Relaxed structures from a DFT study of Sn on Ge's site at the 30° Shockley partial in Ge (Fd-3m)

They can include metastable forms and reference structures, such as a clean host or a free molecule. Learned potentials proposed many of the starting structures, and made any amorphous part.

The defect in the dipole's cell (Ge575Sn), relaxed in r2SCAN:
576
Lattice="21.4749 -19.7064 0.976 20.3655 19.7064 -0.8394 0 0 16.0607" pbc="T T T"
Ge 12.515 9.421 -0.336
Ge 28.77 10.256 -0.281
Ge 17.225 6.143 -0.162
Ge 26.493 6.962 -0.19
Ge 26.472 9.412 -0.199
Ge 14.856 10.228 -0.212
Ge 14.886 12.696 -0.185
Ge 21.94 2.859 -0.052
Ge 17.279 3.685 -0.094
Ge 24.243 3.685 -0.08
Ge 24.187 6.139 -0.136
Ge 19.547 6.957 -0.134
Ge 19.527 9.415 -0.149
Ge 21.847 10.233 -0.146
Ge 21.854 12.691 -0.115
Ge 17.224 13.513 -0.123
Ge 24.169 13.513 -0.144
Ge 24.207 15.97 -0.077
Ge 17.288 15.974 -0.044
Ge 19.628 16.806 -0.021
Ge 19.742 -0.418 0.087
Ge 15.198 0.404 0.072
Ge 22.04 0.403 0.064
Ge 12.934 -0.429 0.152
Ge 12.97 -2.9 0.286
Ge 26.881 -2.868 0.271
Ge 29.324 -6.953 0.428
Ge 10.747 -6.302 0.459
Ge 31.661 -6.098 0.531
Ge 10.741 -3.895 0.458
Ge 31.66 -3.603 0.471
Ge 8.409 -7.02 0.583
Ge 6.143 -2.894 0.701
Ge 34.035 -2.838 0.875
Ge 6.206 -0.409 0.876
Ge 3.951 0.428 0.975
Ge 41.314 -0.429 1.115
Ge 39.036 0.416 1.179
Ge 4.234 2.887 1.202
Ge 34.263 -0.387 1.338
Ge 6.603 3.688 1.282
Ge 6.649 6.155 1.369
Ge 34.566 3.768 1.492
Ge 34.585 6.207 1.537
Ge 8.998 6.94 1.581
Ge 11.347 10.267 1.643
Ge 32.258 3.007 1.721
Ge 13.713 6.136 1.748
Ge 29.948 7.031 1.683
Ge 29.938 9.465 1.701
Ge 9.601 -0.653 1.792
Ge 11.435 2.81 1.753
Ge 13.754 3.67 1.832
Ge 27.663 6.159 1.808
Ge 16.042 6.955 1.83
Ge 16.032 9.418 1.809
Ge 25.313 10.227 1.819
Ge 25.314 12.677 1.844
Ge 18.457 2.861 1.938
Ge 25.412 2.866 1.93
Ge 20.769 3.68 1.943
Ge 27.705 3.703 1.865
Ge 20.712 6.136 1.884
Ge 23.025 6.954 1.872
Ge 23.003 9.409 1.859
Ge 18.36 10.234 1.856
Ge 18.378 12.695 1.887
Ge 20.704 13.515 1.903
Ge 30.086 -0.395 2.028
Ge 25.531 0.409 2.03
Ge 20.759 15.974 1.978
Ge 23.08 16.806 1.957
Ge 16.284 -0.42 2.134
Ge 23.237 -0.419 2.067
Ge 11.749 0.383 2.133
Ge 18.583 0.407 2.091
Ge 18.771 -16.816 2.192
Ge 21.092 -15.985 2.171
Ge 21.14 -13.527 2.247
Ge 21.063 -3.692 2.211
Ge 16.42 -2.876 2.225
Ge 23.375 -2.874 2.216
Ge 16.526 -12.687 2.304
Ge 23.466 -12.708 2.263
Ge 16.524 -10.237 2.331
Ge 23.48 -10.247 2.296
Ge 18.836 -9.42 2.292
Ge 25.809 -9.433 2.345
Ge 18.811 -6.966 2.28
Ge 25.796 -6.969 2.324
Ge 14.172 -6.164 2.346
Ge 21.123 -6.148 2.269
Ge 14.127 -3.71 2.292
Ge 28.08 -3.682 2.323
Ge 32.238 0.646 2.348
Ge 28.125 -6.148 2.406
Ge 9.582 -3.009 2.432
Ge 30.401 -2.823 2.403
Ge 30.493 -10.281 2.512
Ge 11.895 -9.456 2.457
Ge 11.881 -7.018 2.48
Ge 32.843 -6.953 2.574
Ge 7.255 -6.215 2.61
Ge 7.277 -3.777 2.654
Ge 35.193 -6.167 2.782
Ge 7.581 0.376 2.8
Ge 35.238 -3.698 2.865
Ge 37.61 -2.898 2.944
Ge 2.843 -0.428 2.978
Ge 0.563 0.416 3.04
Ge 37.899 -0.439 3.168
Ge 35.641 0.399 3.262
Ge 7.802 2.824 3.271
Ge 35.7 2.885 3.445
Ge 10.177 6.081 3.625
Ge 33.429 7.012 3.565
Ge 10.173 3.584 3.686
Ge 31.097 3.889 3.695
Ge 31.09 6.296 3.692
Ge 12.512 6.938 3.727
Ge 12.516 9.422 3.68
Ge 28.783 10.248 3.737
Ge 26.501 6.97 3.824
Ge 26.476 9.421 3.817
Ge 14.854 10.238 3.802
Ge 14.875 12.71 3.829
Ge 14.949 2.854 3.885
Ge 28.868 2.892 3.868
Ge 17.271 3.677 3.925
Ge 24.248 3.684 3.934
Ge 17.219 6.136 3.855
Ge 24.196 6.14 3.878
Ge 19.541 6.954 3.882
Ge 19.526 9.413 3.865
Ge 21.846 10.233 3.869
Ge 21.862 12.692 3.898
Ge 17.216 13.516 3.897
Ge 24.18 13.513 3.87
Ge 24.229 15.972 3.934
Ge 28.902 0.42 4.006
Ge 21.946 2.861 3.962
Ge 17.271 15.978 3.978
Ge 19.609 16.806 3.999
Ge 19.785 -0.416 4.09
Ge 26.635 -0.414 4.082
Ge 15.072 0.401 4.122
Ge 22.08 0.407 4.069
Ge 22.225 -16.817 4.17
Ge 17.637 -15.981 4.223
Ge 24.563 -15.986 4.195
Ge 17.591 -3.696 4.233
Ge 24.557 -3.697 4.247
Ge 19.893 -2.871 4.206
Ge 12.765 -0.455 4.232
Ge 17.672 -13.524 4.292
Ge 24.621 -13.525 4.275
Ge 19.987 -12.702 4.264
Ge 26.961 -12.714 4.342
Ge 19.993 -10.244 4.296
Ge 15.366 -9.422 4.349
Ge 22.313 -9.427 4.3
Ge 15.344 -6.972 4.341
Ge 22.291 -6.969 4.286
Ge 17.649 -6.15 4.288
Ge 24.613 -6.155 4.315
Ge 12.97 -2.902 4.308
Ge 26.871 -2.863 4.289
Ge 13.067 -10.264 4.431
Ge 26.986 -10.244 4.367
Ge 29.334 -6.948 4.441
Ge 29.326 -9.432 4.49
Ge 10.699 -6.171 4.485
Ge 31.673 -6.095 4.54
Ge 10.683 -3.708 4.491
Ge 31.686 -3.601 4.477
Ge 8.404 -7.014 4.602
Ge 6.188 -2.923 4.707
Ge 6.407 -0.457 4.823
Ge 34.078 -2.857 4.873
Ge 4.108 0.408 4.939
Ge 32.312 0.639 4.921
Ge 34.452 -0.422 5.243
Ge 41.237 -0.427 5.166
Ge 38.952 0.413 5.237
Ge 4.258 2.878 5.206
Ge 6.619 3.68 5.277
Ge 6.659 6.15 5.373
Ge 34.587 3.776 5.475
Ge 34.592 6.213 5.547
Ge 32.291 2.992 5.599
Ge 9.004 6.94 5.591
Ge 29.948 7.025 5.736
Ge 29.939 9.46 5.736
Ge 11.347 10.271 5.657
Ge 11.404 2.793 5.784
Ge 13.701 6.124 5.768
Ge 27.658 6.159 5.828
Ge 16.034 6.948 5.844
Ge 16.029 9.412 5.819
Ge 25.311 10.224 5.836
Ge 30.266 -0.365 5.93
Ge 13.737 3.652 5.853
Ge 27.701 3.705 5.871
Ge 20.714 6.137 5.897
Ge 23.026 6.954 5.884
Ge 23.001 9.408 5.873
Ge 18.36 10.229 5.869
Ge 18.382 12.691 5.897
Ge 25.308 12.673 5.867
Ge 20.709 13.514 5.913
Ge 18.461 2.862 5.952
Ge 25.409 2.868 5.951
Ge 20.772 3.681 5.957
Ge 20.765 15.974 5.983
Ge 23.09 16.808 5.961
Ge 16.32 -0.422 6.1
Ge 23.216 -0.42 6.108
Ge 18.608 0.408 6.074
Ge 25.504 0.411 6.081
Ge 18.758 -16.818 6.214
Ge 21.082 -15.985 6.193
Ge 21.062 -3.692 6.228
Ge 16.424 -2.877 6.232
Ge 23.372 -2.873 6.233
Ge 21.135 -13.525 6.265
Ge 16.532 -12.684 6.313
Ge 23.461 -12.702 6.282
Ge 16.526 -10.234 6.346
Ge 23.481 -10.24 6.312
Ge 18.837 -9.419 6.309
Ge 18.809 -6.965 6.299
Ge 25.805 -6.959 6.338
Ge 21.122 -6.148 6.287
Ge 14.133 -3.714 6.312
Ge 28.102 -3.661 6.332
Ge 11.574 0.357 6.257
Ge 11.895 -9.463 6.443
Ge 25.812 -9.425 6.362
Ge 11.885 -7.026 6.442
Ge 14.177 -6.168 6.354
Ge 28.138 -6.133 6.416
Ge 30.437 -2.801 6.401
Ge 30.495 -10.28 6.526
Ge 32.838 -6.949 6.592
Ge 7.245 -6.218 6.634
Ge 9.549 -2.998 6.582
Ge 7.254 -3.783 6.704
Ge 35.185 -6.162 6.806
Ge 35.229 -3.692 6.899
Ge 2.909 -0.424 6.931
Ge 7.395 0.414 6.926
Ge 37.591 -2.889 6.971
Ge 0.625 0.417 7.001
Ge 37.76 -0.42 7.228
Ge 9.53 -0.646 7.259
Ge 35.462 0.445 7.337
Ge 7.766 2.847 7.305
Ge 35.66 2.913 7.468
Ge 10.168 6.085 7.644
Ge 33.431 7.012 7.579
Ge 10.155 3.591 7.708
Ge 31.151 3.714 7.683
Ge 31.134 6.173 7.692
Ge 12.506 6.939 7.743
Ge 12.515 9.423 7.694
Ge 28.768 10.259 7.748
Ge 26.493 6.961 7.842
Ge 26.471 9.411 7.832
Ge 14.856 10.23 7.813
Ge 14.885 12.698 7.835
Ge 29.056 0.444 7.947
Ge 14.964 2.853 7.897
Ge 28.867 2.893 7.873
Ge 17.278 3.686 7.937
Ge 17.225 6.144 7.869
Ge 24.187 6.139 7.895
Ge 19.546 6.958 7.897
Ge 19.526 9.416 7.882
Ge 21.846 10.233 7.886
Ge 21.854 12.692 7.916
Ge 17.223 13.514 7.905
Ge 24.169 13.513 7.888
Ge 21.941 2.859 7.978
Ge 24.243 3.685 7.951
Ge 17.286 15.975 7.982
Ge 24.207 15.97 7.954
Ge 19.626 16.807 8.006
Ge 19.739 -0.418 8.117
Ge 26.751 -0.411 8.056
Ge 15.197 0.405 8.104
Ge 22.036 0.403 8.093
Ge 22.238 -16.817 8.177
Ge 17.618 -15.983 8.243
Ge 24.575 -15.988 8.198
Ge 17.583 -3.694 8.25
Ge 19.885 -2.872 8.222
Ge 12.934 -0.429 8.184
Ge 17.662 -13.524 8.309
Ge 24.627 -13.527 8.282
Ge 19.981 -12.704 8.281
Ge 19.994 -10.245 8.311
Ge 22.314 -9.425 8.316
Ge 22.297 -6.966 8.3
Ge 17.638 -6.149 8.305
Ge 24.62 -6.149 8.328
Ge 24.564 -3.689 8.259
Ge 12.969 -2.9 8.317
Ge 26.886 -2.863 8.299
Ge 26.968 -12.722 8.351
Ge 13.05 -10.246 8.447
Ge 26.988 -10.25 8.379
Ge 15.36 -9.428 8.365
Ge 15.333 -6.978 8.359
Ge 29.325 -9.432 8.503
Ge 29.329 -6.947 8.457
Ge 10.747 -6.301 8.489
Ge 10.741 -3.895 8.489
Ge 31.669 -3.595 8.497
Ge 8.408 -7.018 8.613
Ge 31.665 -6.091 8.559
Ge 6.142 -2.893 8.732
Ge 34.045 -2.842 8.904
Ge 6.205 -0.408 8.908
Ge 3.95 0.429 9.005
Ge 41.311 -0.427 9.133
Ge 39.031 0.417 9.188
Ge 4.234 2.887 9.232
Ge 34.283 -0.393 9.345
Ge 6.603 3.688 9.312
Ge 6.649 6.155 9.399
Ge 34.565 3.768 9.52
Ge 34.585 6.207 9.567
Ge 8.998 6.94 9.611
Ge 32.256 3.01 9.732
Ge 29.953 7.022 9.696
Ge 29.94 9.458 9.722
Ge 11.347 10.27 9.673
Ge 9.601 -0.653 9.825
Ge 11.435 2.811 9.784
Ge 13.712 6.136 9.778
Ge 27.666 6.153 9.837
Ge 16.03 9.421 9.838
Ge 25.314 10.227 9.849
Ge 13.754 3.671 9.863
Ge 27.713 3.697 9.895
Ge 20.713 6.136 9.914
Ge 16.041 6.957 9.859
Ge 23.026 6.954 9.903
Ge 23.002 9.409 9.889
Ge 18.359 10.236 9.886
Ge 18.376 12.697 9.917
Ge 25.314 12.677 9.875
Ge 20.702 13.517 9.933
Ge 30.087 -0.394 10.035
Ge 25.538 0.409 10.044
Ge 18.457 2.861 9.969
Ge 25.417 2.865 9.958
Ge 20.769 3.68 9.974
Ge 20.755 15.976 10.007
Ge 23.078 16.806 9.987
Ge 23.242 -0.419 10.088
Ge 18.583 0.407 10.122
Ge 18.767 -16.816 10.221
Ge 21.089 -15.985 10.201
Ge 21.065 -3.692 10.239
Ge 23.376 -2.873 10.244
Ge 16.285 -0.42 10.165
Ge 11.749 0.383 10.164
Ge 21.14 -13.527 10.276
Ge 16.526 -12.687 10.334
Ge 23.466 -12.708 10.293
Ge 23.481 -10.246 10.326
Ge 18.836 -9.42 10.322
Ge 18.811 -6.965 10.309
Ge 21.124 -6.148 10.298
Ge 14.128 -3.711 10.322
Ge 16.42 -2.876 10.255
Ge 32.25 0.639 10.283
Ge 16.525 -10.237 10.361
Ge 25.81 -9.432 10.374
Ge 25.798 -6.968 10.354
Ge 14.172 -6.165 10.376
Ge 28.127 -6.146 10.436
Ge 28.083 -3.679 10.351
Ge 30.406 -2.819 10.429
Ge 30.493 -10.28 10.541
Ge 11.895 -9.458 10.485
Ge 11.881 -7.02 10.509
Ge 9.582 -3.01 10.463
Ge 32.842 -6.95 10.604
Ge 7.254 -6.215 10.641
Ge 7.277 -3.777 10.685
Ge 35.197 -6.177 10.807
Ge 7.58 0.376 10.832
Ge 35.25 -3.715 10.887
Ge 37.615 -2.897 10.973
Ge 2.836 -0.427 11.006
Ge 0.553 0.416 11.066
Ge 37.917 -0.437 11.183
Ge 35.663 0.397 11.271
Ge 7.802 2.824 11.301
Ge 35.692 2.885 11.48
Ge 33.429 7.013 11.595
Ge 10.173 3.584 11.716
Ge 31.097 3.897 11.715
Ge 10.176 6.081 11.655
Ge 31.087 6.302 11.712
Ge 12.515 9.423 11.711
Ge 12.511 6.938 11.757
Ge 26.478 9.418 11.846
Ge 14.854 10.238 11.833
Ge 28.787 10.24 11.763
Ge 14.949 2.854 11.915
Ge 28.873 2.884 11.903
Ge 17.218 6.138 11.885
Ge 24.199 6.138 11.908
Ge 19.541 6.955 11.913
Ge 26.505 6.967 11.852
Ge 19.526 9.414 11.896
Ge 21.846 10.234 11.9
Ge 14.875 12.709 11.862
Ge 21.86 12.693 11.928
Ge 17.215 13.517 11.928
Ge 24.179 13.514 11.9
Ge 28.892 0.406 12.028
Ge 21.949 2.861 11.991
Ge 17.271 3.678 11.955
Ge 24.252 3.682 11.963
Ge 17.27 15.979 12.01
Ge 24.227 15.973 11.964
Ge 19.608 16.808 12.03
Ge 19.791 -0.415 12.119
Ge 26.625 -0.418 12.101
Ge 22.088 0.406 12.096
Ge 22.222 -16.818 12.2
Ge 24.561 -15.987 12.224
Ge 19.895 -2.87 12.235
Ge 15.073 0.401 12.152
Ge 17.632 -15.982 12.255
Ge 17.672 -13.523 12.322
Ge 24.62 -13.526 12.304
Ge 19.987 -12.703 12.294
Ge 19.992 -10.244 12.326
Ge 22.312 -9.428 12.33
Ge 22.289 -6.97 12.315
Ge 24.611 -6.158 12.344
Ge 17.65 -6.149 12.318
Ge 17.593 -3.695 12.263
Ge 24.555 -3.699 12.276
Ge 12.971 -2.903 12.339
Ge 26.869 -2.868 12.317
Ge 12.766 -0.455 12.262
Ge 26.96 -12.715 12.371
Ge 26.985 -10.245 12.397
Ge 15.367 -9.42 12.379
Ge 15.345 -6.971 12.371
Ge 13.068 -10.263 12.46
Ge 29.326 -9.433 12.519
Ge 29.333 -6.949 12.472
Ge 10.7 -6.173 12.514
Ge 10.683 -3.71 12.521
Ge 31.688 -3.591 12.511
Ge 8.406 -7.019 12.63
Ge 31.673 -6.089 12.571
Ge 6.186 -2.924 12.738
Ge 34.105 -2.897 12.907
Ge 6.403 -0.458 12.853
Ge 4.102 0.408 12.97
Sn 32.324 0.607 12.994
Ge 41.233 -0.426 13.198
Ge 4.256 2.877 13.236
Ge 34.609 -0.501 13.284
Ge 38.947 0.412 13.27
Ge 6.617 3.679 13.307
Ge 6.657 6.149 13.403
Ge 34.598 3.806 13.513
Ge 34.605 6.236 13.579
Ge 9.002 6.938 13.621
Ge 32.286 3.107 13.668
Ge 11.345 10.27 13.688
Ge 11.403 2.793 13.813
Ge 13.701 6.124 13.798
Ge 29.951 7.021 13.766
Ge 29.941 9.457 13.766
Ge 13.737 3.652 13.883
Ge 27.702 3.704 13.901
Ge 20.716 6.136 13.926
Ge 27.66 6.158 13.858
Ge 16.034 6.948 13.875
Ge 23.028 6.953 13.913
Ge 16.028 9.414 13.851
Ge 23.002 9.407 13.902
Ge 18.359 10.23 13.9
Ge 25.313 10.223 13.865
Ge 18.381 12.691 13.929
Ge 25.308 12.673 13.896
Ge 20.708 13.515 13.944
Ge 30.147 -0.427 14.015
Ge 18.462 2.862 13.981
Ge 25.41 2.866 13.982
Ge 20.773 3.68 13.986
Ge 20.764 15.974 14.014
Ge 23.089 16.808 13.992
Ge 16.323 -0.422 14.129
Ge 23.22 -0.419 14.139
Ge 18.612 0.408 14.104
Ge 25.509 0.41 14.112
Ge 18.755 -16.82 14.244
Ge 21.08 -15.987 14.223
Ge 21.132 -13.528 14.295
Ge 16.543 -12.67 14.344
Ge 23.458 -12.706 14.312
Ge 23.476 -10.246 14.342
Ge 18.841 -9.413 14.339
Ge 18.812 -6.961 14.329
Ge 21.123 -6.146 14.317
Ge 14.134 -3.714 14.343
Ge 21.063 -3.691 14.258
Ge 16.425 -2.877 14.262
Ge 23.373 -2.873 14.263
Ge 11.574 0.357 14.286
Ge 16.532 -10.224 14.377
Ge 25.806 -9.435 14.392
Ge 25.794 -6.973 14.368
Ge 14.178 -6.167 14.384
Ge 28.124 -6.155 14.448
Ge 28.079 -3.692 14.363
Ge 30.405 -2.845 14.441
Ge 11.896 -9.463 14.473
Ge 11.886 -7.027 14.472
Ge 30.493 -10.282 14.556
Ge 32.837 -6.95 14.624
Ge 9.549 -2.999 14.612
Ge 7.247 -6.222 14.662
Ge 7.255 -3.786 14.733
Ge 35.187 -6.175 14.846
Ge 35.235 -3.709 14.946
Ge 37.593 -2.89 15.007
Ge 2.904 -0.424 14.963
Ge 0.619 0.416 15.036
Ge 7.394 0.414 14.955
Ge 9.53 -0.647 15.287
Ge 37.779 -0.422 15.283
Ge 7.765 2.847 15.335
Ge 35.487 0.441 15.397
Ge 35.661 2.915 15.5
Ge 33.432 7.018 15.612
Ge 10.154 3.591 15.738
Ge 31.138 3.744 15.749
Ge 10.167 6.085 15.674
Ge 31.128 6.195 15.743
Ge 12.506 6.938 15.773
Ge 14.964 2.853 15.926
Ge 28.86 2.897 15.908
Ge 29.024 0.446 16.018
Ge 26.731 -0.415 16.108
Ge 22.237 -16.818 16.208
Ge 24.575 -15.99 16.229
Ge 17.62 -15.983 16.275
Ge 17.664 -13.523 16.34
Ge 24.626 -13.529 16.312
Ge 19.982 -12.704 16.313
Ge 19.993 -10.245 16.342
Ge 22.313 -9.426 16.347
Ge 22.295 -6.967 16.331
Ge 17.639 -6.148 16.336
Ge 17.584 -3.693 16.281
Ge 24.56 -3.692 16.291
Ge 19.887 -2.872 16.253
Ge 26.966 -12.724 16.381
Ge 26.986 -10.253 16.41
Ge 15.362 -9.425 16.396
Ge 15.333 -6.976 16.39
Ge 24.617 -6.152 16.36
Ge 13.05 -10.242 16.479
Ge 29.323 -9.437 16.534
